Relaxed structures from a DFT study of Cl at the asymmetric 70° grain boundary (10 -6 -4 1)/(8 -6 -2 -9) in hcp Ru

They can include metastable forms and reference structures, such as a clean host or a free molecule. Learned potentials proposed many of the starting structures, and made any amorphous part.

A form of the boundary (Cl8Ru234), relaxed in r2SCAN:
242
Lattice="9.7382 0 0.0001 4.1066 10.3436 -0.009 2.8209 -2.5409 33.4615" pbc="T T T"
Ru 10.289 10.175 0.02
Ru 3.92 8.477 0.238
Ru 6.54 8.139 0.282
Ru 9.918 6.443 0.508
Ru 2.803 6.106 0.553
Ru 8.798 4.075 0.833
Ru 6.176 4.412 0.783
Ru 5.055 2.04 1.091
Ru 2.431 2.377 1.055
Ru 8.429 0.343 1.317
Ru 1.307 0.003 1.356
Ru 11.415 8.307 1.615
Ru 8.789 8.654 1.575
Ru 5.047 6.623 1.847
Ru 7.669 6.285 1.893
Ru 11.044 4.592 2.128
Ru 3.929 4.246 2.169
Ru 9.92 2.221 2.441
Ru 7.304 2.557 2.399
Ru 3.551 0.524 2.647
Ru 6.18 0.182 2.7
Ru 3.919 8.842 2.938
Ru 6.545 8.495 2.979
Ru 9.911 6.798 3.203
Ru 12.539 6.459 3.253
Ru 8.796 4.427 3.506
Ru 6.186 4.768 3.455
Ru 5.061 2.393 3.762
Ru 2.431 2.732 3.751
Ru 8.422 0.704 4.023
Ru 1.31 0.374 4.065
Ru 11.408 8.662 4.289
Ru 8.79 9.011 4.265
Ru 5.055 6.969 4.542
Ru 7.657 6.645 4.591
Ru 3.941 4.578 4.829
Ru 11.047 4.93 4.823
Ru 9.93 2.571 5.147
Ru 7.312 2.902 5.115
Ru 3.56 0.849 5.339
Ru 6.182 0.536 5.366
Ru 6.491 8.864 5.603
Ru 13.665 9.162 5.569
Ru 9.947 7.13 5.844
Ru 12.543 6.8 5.879
Ru 8.79 4.833 6.206
Ru 6.18 5.112 6.178
Ru 5.068 2.729 6.419
Ru 2.451 3.085 6.45
Ru 1.286 0.761 6.711
Ru 8.378 1.052 6.685
Ru 8.819 9.329 6.842
Ru 11.414 9.008 6.877
Ru 7.629 6.995 7.231
Ru 5.071 7.298 7.186
Ru 3.925 4.981 7.446
Ru 11.052 5.387 7.558
Ru 9.926 3.095 7.747
Ru 3.626 1.11 7.924
Ru 7.23 3.25 7.899
Ru 6.235 0.741 8.157
Cl 9.574 0.205 8.571
Ru 8.657 5.308 8.695
Ru 6.042 5.378 8.916
Cl 11.728 7.943 8.87
Cl 7.592 9.228 8.875
Ru 4.891 2.967 8.989
Ru 2.142 2.476 9.411
Cl 4.829 7.964 9.505
Ru 3.206 4.842 9.712
Ru 9.283 2.113 9.983
Ru 10.468 4.457 10.189
Ru 10.026 7.044 10.178
Ru 6.963 -0.742 10.412
Ru 6.642 1.78 10.418
Ru 7.726 4.084 10.699
Ru 7.485 6.677 10.681
Ru 4.025 1.424 10.88
Ru 8.531 9.126 11.039
Ru 4.778 6.332 11.203
Ru 5.165 3.751 11.339
Ru 11.146 1.059 11.498
Ru 5.908 8.746 11.57
Ru 12.28 3.362 11.83
Ru 11.838 5.985 11.784
Ru 8.522 0.632 12.023
Ru 12.978 8.402 12.093
Ru 9.639 3.002 12.349
Ru 9.262 5.648 12.255
Ru 5.901 0.307 12.559
Ru 10.396 8.044 12.58
Ru 6.662 5.288 12.793
Ru 7.034 2.67 12.916
Ru 3.282 -0.085 13.094
Ru 7.76 7.678 13.114
Ru 4.407 2.299 13.404
Ru 4.029 4.945 13.363
Ru 10.387 -0.447 13.619
Ru 5.15 7.297 13.638
Ru 11.517 1.915 13.928
Ru 11.151 4.56 13.906
Ru 7.766 -0.817 14.155
Ru 12.27 6.933 14.194
Ru 8.524 4.168 14.441
Ru 8.901 1.556 14.486
Ru 9.639 6.545 14.73
Ru 9.261 9.17 14.707
Ru 6.279 1.185 15.013
Ru 5.897 3.814 14.983
Ru 6.637 8.799 15.227
Ru 7.022 6.181 15.273
Ru 3.278 3.426 15.507
Ru 3.656 0.816 15.556
Ru 4.4 5.813 15.82
Ru 13.764 8.423 15.77
Ru 10.396 3.061 16.037
Ru 10.77 0.449 16.081
Ru 11.512 5.444 16.348
Ru 11.135 8.066 16.305
Ru 8.151 0.079 16.621
Ru 7.771 2.692 16.576
Ru 8.515 7.695 16.838
Ru 8.895 5.081 16.883
Ru 5.154 2.329 17.111
Ru 5.531 -0.293 17.155
Ru 6.27 4.712 17.422
Ru 5.896 7.324 17.378
Ru 12.266 1.961 17.639
Ru 2.902 -0.649 17.689
Ru 13.01 6.958 17.903
Ru 13.388 4.347 17.952
Ru 10.029 -1.025 18.232
Ru 9.644 1.592 18.186
Ru 10.387 6.588 18.446
Ru 10.769 3.959 18.476
Ru 7.027 1.229 18.729
Ru 7.405 -1.397 18.752
Ru 8.142 3.606 19.018
Ru 7.765 6.218 18.973
Ru 4.396 0.841 19.265
Ru 8.9 8.591 19.304
Ru 5.149 5.859 19.532
Ru 5.515 3.214 19.553
Ru 11.516 0.476 19.822
Ru 6.279 8.221 19.84
Ru 12.637 2.828 20.096
Ru 12.259 5.475 20.055
Ru 8.906 0.096 20.346
Ru 13.384 7.858 20.365
Ru 9.632 5.103 20.543
Ru 10.004 2.485 20.666
Ru 6.27 -0.27 20.879
Ru 10.765 7.467 20.9
Ru 7.027 4.772 21.11
Ru 7.404 2.126 21.205
Ru 3.688 -0.629 21.366
Ru 8.144 7.141 21.436
Ru 4.386 4.411 21.629
Ru 4.828 1.788 21.675
Ru 10.758 -0.973 21.889
Ru 5.52 6.715 21.961
Ru 11.501 4.023 22.12
Ru 11.888 1.441 22.256
Ru 8.135 -1.352 22.421
Ru 12.641 6.349 22.58
Ru 9.181 1.096 22.778
Ru 8.94 3.69 22.76
Ru 10.024 5.994 23.041
Ru 9.703 8.515 23.047
Ru 6.64 0.729 23.281
Ru 6.198 3.317 23.27
Ru 7.383 5.66 23.476
Ru 13.46 2.931 23.747
Cl 11.837 -0.19 23.954
Ru 14.524 5.297 24.049
Ru 10.624 2.396 24.544
Ru 11.775 4.806 24.47
Cl 9.074 -1.455 24.584
Cl 4.938 -0.17 24.59
Ru 8.009 2.466 24.764
Cl 7.092 7.568 24.888
Ru 10.431 7.033 25.302
Ru 13.04 6.664 25.535
Ru 9.436 4.523 25.56
Ru 6.74 4.678 25.712
Ru 5.614 2.387 25.901
Ru 12.741 2.792 26.013
Ru 9.037 0.779 26.229
Ru 11.595 0.475 26.273
Ru 7.847 -1.556 26.618
Ru 5.252 -1.235 26.583
Ru 15.38 7.013 26.748
Ru 8.288 6.722 26.774
Ru 14.215 4.689 27.01
Ru 11.598 5.045 27.04
Ru 10.486 2.662 27.281
Ru 7.876 2.941 27.254
Ru 6.719 0.643 27.616
Ru 4.123 0.973 27.581
Ru 3.001 -1.388 27.89
Ru 10.175 -1.09 27.856
Ru 13.106 6.925 28.12
Ru 10.484 7.237 28.093
Ru 9.354 4.871 28.344
Ru 6.736 5.202 28.312
Ru 5.619 2.844 28.636
Ru 12.725 3.195 28.63
Ru 11.611 0.805 28.917
Ru 9.009 1.129 28.869
Ru 7.876 -1.237 29.195
Ru 5.258 -0.888 29.17
Ru 8.244 7.07 29.436
Ru 15.356 7.399 29.394
Ru 14.235 5.041 29.708
Ru 11.605 5.381 29.698
Ru 10.48 3.005 30.005
Ru 7.87 3.347 29.953
Ru 4.127 1.315 30.207
Ru 6.755 0.976 30.256
Ru 12.747 -1.069 30.521
Ru 10.121 -0.722 30.48
Ru 13.115 7.25 30.812
Ru 10.486 7.592 30.76
Ru 6.746 5.553 31.018
Ru 9.362 5.217 31.06
Ru 5.622 3.182 31.331
Ru 12.737 3.528 31.29
Ru 11.619 1.15 31.612
Ru 8.997 1.488 31.566
Ru 5.251 -0.533 31.845
Ru 7.877 -0.88 31.884
Ru 8.237 7.431 32.142
Ru 15.359 7.77 32.103
Ru 14.235 5.397 32.404
Ru 11.611 5.734 32.368
Ru 7.868 3.699 32.626
Ru 10.49 3.361 32.676
Ru 13.863 1.667 32.906
Ru 6.748 1.331 32.951
Ru 12.746 -0.704 33.221
Ru 10.126 -0.366 33.178
Ru 6.377 -2.401 33.44

A form of the boundary (Cl8Ru234), relaxed in r2SCAN:
242
Lattice="9.7382 0 -0.0028 4.1066 10.3436 -0.007 2.9027 -2.576 33.4378" pbc="T T T"
Ru 10.29 10.171 0.007
Ru 3.918 8.479 0.238
Ru 6.54 8.141 0.277
Ru 2.802 6.108 0.547
Ru 9.919 6.449 0.498
Ru 8.798 4.075 0.818
Ru 6.177 4.412 0.776
Ru 2.431 2.374 1.038
Ru 5.053 2.046 1.086
Ru 1.309 0.002 1.346
Ru 8.432 0.346 1.302
Ru 11.42 8.315 1.642
Ru 8.786 8.65 1.565
Ru 5.043 6.626 1.844
Ru 7.665 6.285 1.88
Ru 11.045 4.588 2.112
Ru 3.928 4.249 2.151
Ru 9.923 2.219 2.422
Ru 7.308 2.563 2.384
Ru 3.557 0.517 2.633
Ru 6.182 0.183 2.679
Ru 3.92 8.837 2.948
Ru 6.538 8.492 2.979
Ru 9.907 6.787 3.169
Ru 12.537 6.459 3.258
Ru 6.177 4.766 3.445
Ru 8.801 4.426 3.49
Ru 2.434 2.727 3.733
Ru 5.08 2.386 3.767
Ru 8.418 0.698 4.011
Ru 1.317 0.365 4.051
Ru 8.796 9.01 4.238
Ru 11.395 8.668 4.281
Ru 7.646 6.641 4.577
Ru 5.046 6.976 4.552
Ru 3.931 4.604 4.823
Ru 11.055 4.929 4.81
Ru 9.936 2.577 5.117
Ru 7.319 2.899 5.081
Ru 6.182 0.518 5.319
Ru 3.567 0.851 5.309
Ru 6.514 8.869 5.621
Ru 13.659 9.202 5.588
Ru 9.922 7.101 5.822
Ru 12.517 6.859 5.931
Ru 8.792 4.808 6.194
Ru 6.178 5.112 6.17
Ru 5.085 2.726 6.417
Ru 2.47 3.053 6.415
Ru 8.42 1.094 6.602
Ru 1.277 0.741 6.667
Ru 8.894 9.286 6.824
Ru 7.619 6.99 7.216
Ru 5.05 7.277 7.191
Ru 3.925 4.944 7.431
Ru 11.053 5.406 7.491
Ru 9.936 3.078 7.725
Ru 3.658 1.1 7.871
Ru 7.287 3.27 7.92
Ru 10.808 7.971 7.986
Ru 6.188 0.822 8.064
Cl 8.104 -0.616 8.301
Ru 8.701 5.347 8.684
Ru 6.074 5.373 8.888
Cl 7.609 9.125 8.857
Ru 4.923 2.933 8.976
Cl 10.701 0.411 9.086
Ru 2.192 2.518 9.39
Cl 4.567 7.898 9.468
Ru 3.207 4.879 9.686
Ru 9.255 2.15 9.964
Ru 10.166 7.042 10.126
Ru 10.476 4.466 10.201
Ru 6.682 1.78 10.426
Ru 11.112 9.494 10.426
Ru 7.741 4.088 10.671
Ru 7.517 6.676 10.652
Ru 4.071 1.395 10.865
Ru 8.571 9.092 11.007
Ru 4.817 6.312 11.184
Ru 5.193 3.735 11.312
Ru 11.171 1.044 11.491
Ru 5.939 8.71 11.556
Ru 12.324 3.356 11.807
Ru 11.883 5.982 11.768
Ru 8.554 0.634 12.017
Ru 13.013 8.392 12.053
Ru 9.668 2.997 12.327
Ru 9.279 5.627 12.268
Ru 5.942 0.282 12.511
Ru 10.423 8.021 12.53
Ru 6.693 5.288 12.769
Ru 7.067 2.662 12.893
Ru 3.314 -0.103 13.066
Ru 7.796 7.661 13.09
Ru 4.068 4.927 13.35
Ru 4.437 2.282 13.381
Ru 10.422 -0.458 13.595
Ru 5.184 7.287 13.618
Ru 11.555 1.904 13.911
Ru 11.189 4.548 13.889
Ru 7.811 -0.831 14.137
Ru 12.303 6.918 14.173
Ru 8.562 4.157 14.421
Ru 8.934 1.541 14.465
Ru 9.68 6.532 14.723
Ru 9.297 9.155 14.682
Ru 6.314 1.167 14.982
Ru 5.93 3.799 14.96
Ru 6.672 8.789 15.207
Ru 7.057 6.172 15.256
Ru 3.691 0.8 15.526
Ru 3.316 3.416 15.485
Ru 4.436 5.803 15.804
Ru 13.798 8.409 15.75
Ru 10.431 3.049 16.019
Ru 10.804 0.437 16.059
Ru 11.551 5.435 16.333
Ru 11.171 8.051 16.284
Ru 8.186 0.065 16.601
Ru 7.808 2.684 16.555
Ru 8.561 7.702 16.827
Ru 8.939 5.084 16.873
Ru 5.577 -0.284 17.144
Ru 5.197 2.332 17.095
Ru 6.316 4.719 17.409
Ru 5.944 7.331 17.369
Ru 12.312 1.965 17.624
Ru 2.95 -0.642 17.678
Ru 13.432 4.351 17.943
Ru 13.056 6.967 17.902
Ru 10.075 -1.021 18.221
Ru 9.691 1.595 18.172
Ru 10.434 6.601 18.447
Ru 10.818 3.968 18.468
Ru 7.451 -1.388 18.746
Ru 7.067 1.235 18.706
Ru 8.185 3.61 19.007
Ru 7.813 6.227 18.963
Ru 4.445 0.849 19.256
Ru 8.937 8.598 19.291
Ru 5.559 3.22 19.539
Ru 5.192 5.863 19.517
Ru 11.563 0.481 19.81
Ru 6.325 8.226 19.833
Ru 12.31 5.486 20.047
Ru 12.679 2.841 20.078
Ru 8.951 0.107 20.338
Ru 13.433 7.871 20.362
Ru 9.68 5.105 20.536
Ru 10.055 2.48 20.659
Ru 6.324 -0.254 20.898
Ru 10.805 7.486 20.917
Ru 7.079 4.771 21.101
Ru 7.469 2.141 21.16
Ru 3.734 -0.624 21.375
Ru 8.194 7.133 21.411
Ru 4.423 4.411 21.621
Ru 4.865 1.786 21.66
Ru 10.809 -0.942 21.872
Ru 5.576 6.723 21.937
Ru 11.554 4.032 22.116
Ru 11.931 1.456 22.244
Ru 8.177 -1.325 22.421
Ru 12.676 6.373 22.563
Ru 9.231 1.092 22.776
Ru 9.006 3.68 22.757
Ru 5.635 -1.727 23.002
Ru 10.066 5.987 23.002
Ru 6.271 3.302 23.227
Ru 6.582 0.726 23.302
Ru 7.492 5.618 23.464
Ru 13.54 2.888 23.742
Cl 12.18 -0.131 23.96
Ru 14.555 5.249 24.038
Cl 6.047 7.357 24.342
Ru 10.673 2.395 24.54
Ru 11.825 4.835 24.452
Cl 9.138 -1.357 24.572
Ru 8.046 2.421 24.744
Cl 8.644 8.384 25.127
Ru 5.939 -0.203 25.442
Ru 10.559 6.946 25.364
Ru 9.461 4.498 25.508
Ru 13.09 6.668 25.557
Ru 6.812 4.69 25.703
Ru 5.695 2.361 25.937
Ru 12.823 2.823 25.997
Ru 11.697 0.491 26.237
Ru 9.129 0.778 26.212
Ru 7.854 -1.519 26.604
Ru 8.327 6.673 26.826
Ru 15.47 7.026 26.761
Ru 14.277 4.715 27.013
Ru 11.662 5.042 27.011
Ru 7.956 2.959 27.234
Ru 10.569 2.656 27.258
Ru 4.23 0.908 27.497
Ru 6.825 0.666 27.606
Ru 3.089 -1.434 27.84
Ru 10.233 -1.102 27.807
Ru 13.18 6.917 28.119
Ru 10.565 7.249 28.109
Ru 9.428 4.869 28.347
Ru 6.811 5.19 28.311
Ru 5.692 2.838 28.618
Ru 12.816 3.164 28.605
Ru 11.702 0.792 28.876
Ru 9.101 1.126 28.851
Ru 5.353 -0.9 29.147
Ru 7.951 -1.242 29.19
Ru 8.329 7.07 29.418
Ru 15.43 7.402 29.377
Ru 14.314 5.041 29.695
Ru 11.667 5.382 29.661
Ru 7.947 3.341 29.938
Ru 10.57 3.001 29.983
Ru 4.21 1.309 30.17
Ru 6.841 0.981 30.259
Ru 10.209 -0.724 30.449
Ru 12.827 -1.069 30.48
Ru 10.566 7.584 30.749
Ru 13.191 7.25 30.795
Ru 9.44 5.205 31.044
Ru 6.825 5.548 31.006
Ru 5.703 3.18 31.316
Ru 12.82 3.519 31.277
Ru 9.083 1.483 31.548
Ru 11.705 1.142 31.584
Ru 5.328 -0.547 31.786
Ru 7.962 -0.883 31.863
Ru 8.315 7.422 32.126
Ru 15.439 7.766 32.082
Ru 11.695 5.722 32.342
Ru 14.317 5.394 32.391
Ru 7.949 3.692 32.61
Ru 10.57 3.356 32.652
Ru 6.829 1.318 32.93
Ru 13.946 1.659 32.881
Ru 12.83 -0.711 33.19
Ru 10.207 -0.373 33.151
Ru 6.458 -2.403 33.421

The guest in the perfect crystal (ClRu144), relaxed in r2SCAN:
145
Lattice="13.1043 0 0 -6.1207 12.337 0 0.8628 6.8929 12.0208" pbc="T T T"
Ru 0.617 2.331 0.135
Ru -2.429 8.374 0.099
Ru 0.495 6.024 0.226
Ru 4.819 4.336 0.446
Ru 1.756 10.476 0.446
Ru -2.31 12.436 0.394
Ru 7.752 1.931 0.561
Ru 4.68 8.091 0.561
Ru 8.999 6.392 0.787
Ru 5.855 12.568 0.833
Ru -1.189 4.009 0.903
Ru 3.13 2.388 1.132
Ru 0.073 8.469 1.109
Ru 3.006 6.083 1.231
Ru -4.362 9.962 1.218
Ru 0.009 12.22 1.268
Ru 7.324 4.375 1.449
Ru 4.259 10.548 1.467
Ru 10.236 1.995 1.564
Ru 7.126 8.107 1.567
Ru -1.593 6.447 1.785
Ru -4.661 12.626 1.799
Ru 1.32 4.089 1.916
Ru -1.732 10.231 1.902
Ru 5.661 2.366 2.123
Ru 2.584 8.527 2.117
Ru 5.506 6.121 2.234
Ru 2.473 12.309 2.243
Ru 9.835 4.435 2.459
Ru 6.695 10.602 2.508
Ru 12.765 2.042 2.56
Ru 9.748 8.167 2.613
Ru 0.914 6.521 2.791
Ru 3.846 4.131 2.896
Ru 0.785 10.289 2.898
Ru -2.113 12.687 2.871
Ru 8.164 2.42 3.12
Ru 5.081 8.576 3.132
Ru 8.027 6.181 3.237
Ru 4.954 12.374 3.262
Ru -0.758 4.494 3.462
Ru -3.796 10.664 3.548
Ru 2.172 2.098 3.551
Ru -0.895 8.268 3.568
Ru 3.42 6.572 3.786
Ru 0.386 12.739 3.802
Ru 6.362 4.174 3.886
Ru 3.29 10.348 3.908
Ru 10.674 2.481 4.123
Ru 7.605 8.64 4.141
Ru 10.545 6.24 4.25
Ru 7.478 12.414 4.229
Ru 1.748 4.554 4.459
Ru -1.306 10.725 4.467
Ru 1.622 8.335 4.568
Ru -1.432 14.508 4.573
Ru 5.939 6.626 4.783
Ru 2.885 12.798 4.797
Ru 8.874 4.235 4.897
Ru 5.796 10.4 4.923
Ru 10.13 8.695 5.147
Ru 7.058 14.875 5.127
Ru -0.059 6.318 5.238
Ru -3.115 12.489 5.252
Ru 4.277 4.622 5.424
Ru 1.212 10.779 5.455
Ru 4.128 8.387 5.572
Ru 1.08 14.561 5.567
Ru 8.454 6.69 5.789
Ru 5.394 12.858 5.802
Ru 11.372 4.296 5.904
Ru 8.309 10.456 5.922
Ru -0.466 8.763 6.123
Ru -3.546 14.915 6.097
Ru 2.455 6.382 6.224
Ru -0.6 12.544 6.236
Ru 6.794 4.678 6.419
Ru 3.716 10.842 6.466
Ru 6.637 8.447 6.573
Ru 3.595 14.616 6.568
Ru 10.958 6.744 6.798
Ru 7.895 12.913 6.791
Ru 0.772 4.352 6.897
Ru -2.277 10.52 6.905
Ru 2.044 8.826 7.12
Ru -1.01 14.988 7.111
Ru 4.974 6.427 7.224
Ru 1.917 12.596 7.229
Ru 9.289 4.73 7.456
Ru 6.222 10.905 7.472
Ru 9.156 8.517 7.573
Ru 6.095 14.681 7.576
Ru -2.87 16.737 7.741
Ru 0.364 6.812 7.796
Ru -2.701 12.951 7.773
Ru 0.229 10.594 7.886
Ru 4.552 8.878 8.131
Ru 1.526 15.029 8.116
Ru 7.482 6.498 8.225
Ru 4.423 12.671 8.238
Ru 8.737 10.96 8.464
Ru 5.675 17.129 8.458
Ru 11.651 8.576 8.565
Ru 8.609 14.733 8.56
Ru 2.872 6.86 8.763
Ru -0.155 13.018 8.782
Ru -0.171 16.802 8.813
Ru 2.743 10.648 8.905
Ru 7.064 8.947 9.123
Ru 4.013 15.116 9.13
Ru 9.968 6.561 9.24
Ru 6.932 12.727 9.243
Ru -4.916 17.187 9.429
Ru 1.072 8.701 9.529
Ru -1.856 11.022 9.465
Ru -1.969 14.642 9.532
Ru 5.414 6.921 9.778
Ru 2.336 13.099 9.788
Ru 5.258 10.714 9.913
Ru 2.21 16.869 9.906
Ru 9.574 9.015 10.131
Ru 6.527 15.177 10.129
Ru -2.236 16.986 10.062
Ru 12.424 6.593 10.229
Ru 9.437 12.779 10.236
Ru 0.65 11.104 10.461
Ru 3.576 8.698 10.581
Ru 0.53 14.853 10.562
Ru 7.89 6.996 10.803
Ru 4.844 13.168 10.796
Ru 7.774 10.782 10.907
Ru 4.714 16.94 10.911
Ru 12.069 9.084 11.137
Ru 9.039 15.21 11.123
Ru 1.588 6.924 11.186
Ru -1.144 12.841 11.245
Ru 0.131 17.309 11.444
Ru 6.115 8.821 11.541
Ru 3.161 11.159 11.479
Ru 3.025 14.917 11.575
Cl -2.912 18.07 11.671
Ru 10.389 7.057 11.808
Ru 7.353 13.223 11.799
Ru 10.275 10.836 11.918
Ru 7.215 17.003 11.919

The guest in the perfect crystal (ClRu144), relaxed in r2SCAN:
145
Lattice="13.1043 0 0 -6.1207 12.337 0 0.8628 6.8929 12.0208" pbc="T T T"
Ru 0.631 2.298 0.1
Ru -2.373 8.344 0.083
Ru 0.497 6.003 0.221
Ru -2.506 12.194 0.208
Ru 4.82 4.32 0.442
Ru 1.742 10.48 0.44
Ru 7.734 1.925 0.557
Ru 4.649 8.052 0.564
Cl 7.461 11.27 0.703
Ru 5.78 12.675 0.742
Ru 9.006 6.374 0.78
Ru -1.182 4.004 0.893
Ru -3.989 9.987 0.983
Ru 3.152 2.303 1.117
Ru 0.096 8.453 1.115
Ru 2.996 6.055 1.227
Ru -0.046 12.24 1.232
Ru 7.324 4.375 1.449
Ru 4.201 10.524 1.464
Ru 10.211 2.023 1.586
Ru 7.192 8.088 1.569
Ru -1.582 6.433 1.788
Ru 1.334 4.066 1.898
Ru -1.679 10.217 1.917
Ru -4.518 12.743 1.865
Ru 5.658 2.361 2.118
Ru 2.589 8.507 2.123
Ru 5.513 6.125 2.227
Ru 2.448 12.308 2.231
Ru 9.837 4.439 2.455
Ru 12.759 2.064 2.575
Ru 9.731 8.174 2.596
Ru 6.719 10.489 2.609
Ru 0.917 6.501 2.788
Ru -2.13 12.689 2.791
Ru 3.849 4.12 2.896
Ru 0.805 10.284 2.903
Ru 8.155 2.42 3.124
Ru 5.104 8.57 3.13
Ru 8.036 6.186 3.238
Ru 4.948 12.368 3.247
Ru -0.754 4.493 3.455
Ru -3.777 10.649 3.51
Ru 2.185 2.143 3.61
Ru -0.877 8.262 3.573
Ru 3.423 6.559 3.789
Ru 0.38 12.741 3.793
Ru 6.357 4.176 3.898
Ru 3.291 10.343 3.908
Ru 10.676 2.476 4.118
Ru 7.612 8.63 4.132
Ru 10.552 6.239 4.248
Ru 7.484 12.428 4.259
Ru 1.754 4.556 4.454
Ru -1.29 10.726 4.463
Ru 1.622 8.327 4.566
Ru -1.429 14.501 4.569
Ru 5.94 6.62 4.791
Ru 2.875 12.799 4.791
Ru 8.866 4.233 4.903
Ru 5.784 10.405 4.957
Ru 10.13 8.693 5.136
Ru 7.073 14.874 5.12
Ru -0.056 6.312 5.235
Ru -3.106 12.488 5.243
Ru 4.269 4.612 5.452
Ru 1.21 10.786 5.454
Ru 4.13 8.385 5.565
Ru 1.073 14.56 5.567
Ru 8.454 6.676 5.8
Ru 5.39 12.854 5.788
Ru 11.378 4.292 5.901
Ru 8.322 10.464 5.914
Ru -0.467 8.769 6.123
Ru -3.523 14.936 6.136
Ru 2.453 6.374 6.217
Ru -0.599 12.548 6.233
Ru 6.779 4.668 6.455
Ru 3.712 10.845 6.459
Ru 6.648 8.445 6.571
Ru 3.582 14.617 6.563
Ru 10.964 6.748 6.8
Ru 7.907 12.918 6.794
Ru 0.78 4.362 6.907
Ru -2.276 10.53 6.897
Ru 2.044 8.836 7.109
Ru -1.02 14.996 7.126
Ru 4.983 6.433 7.223
Ru 1.907 12.609 7.232
Ru 9.283 4.73 7.457
Ru 6.235 10.903 7.462
Ru 6.084 14.677 7.548
Ru 9.153 8.507 7.569
Ru 0.365 6.813 7.777
Ru -2.693 12.984 7.792
Ru 0.233 10.607 7.887
Ru -2.825 16.76 7.902
Ru 4.563 8.895 8.114
Ru 1.487 15.055 8.119
Ru 7.477 6.493 8.236
Ru 4.418 12.665 8.234
Ru 5.669 17.126 8.449
Ru 8.745 10.96 8.458
Ru 11.663 8.582 8.563
Ru 8.599 14.741 8.573
Ru 2.912 6.877 8.711
Ru -0.183 13.044 8.788
Ru 2.749 10.659 8.893
Ru -0.319 16.818 8.904
Ru 7.069 8.95 9.125
Ru 3.986 15.107 9.115
Ru 9.979 6.552 9.235
Ru 6.934 12.71 9.235
Ru -1.861 11.031 9.449
Ru -4.919 17.187 9.437
Ru 1.064 8.673 9.538
Ru -1.993 14.801 9.575
Ru 5.4 6.934 9.782
Ru 2.326 13.097 9.791
Ru 5.267 10.721 9.896
Ru 2.177 16.87 9.894
Ru 9.567 9.011 10.125
Ru 6.489 15.118 10.07
Ru 12.468 6.627 10.188
Ru 9.438 12.788 10.243
Ru -2.388 17.247 10.448
Ru 0.648 11.094 10.452
Ru 3.605 8.732 10.553
Ru 0.535 14.856 10.564
Ru 7.886 6.989 10.792
Ru 4.832 13.149 10.791
Ru 7.771 10.769 10.906
Ru 4.658 16.924 10.889
Ru 1.994 6.873 11.008
Ru 12.069 9.076 11.122
Ru 9.029 15.214 11.122
Ru -1.15 12.827 11.238
Ru 3.173 11.151 11.462
Ru 0.116 17.306 11.461
Ru 6.095 8.766 11.572
Ru 3.023 14.912 11.573
Ru 10.398 7.061 11.792
Ru 7.351 13.204 11.793
Ru 6.984 16.811 11.806
Ru 10.272 10.833 11.906
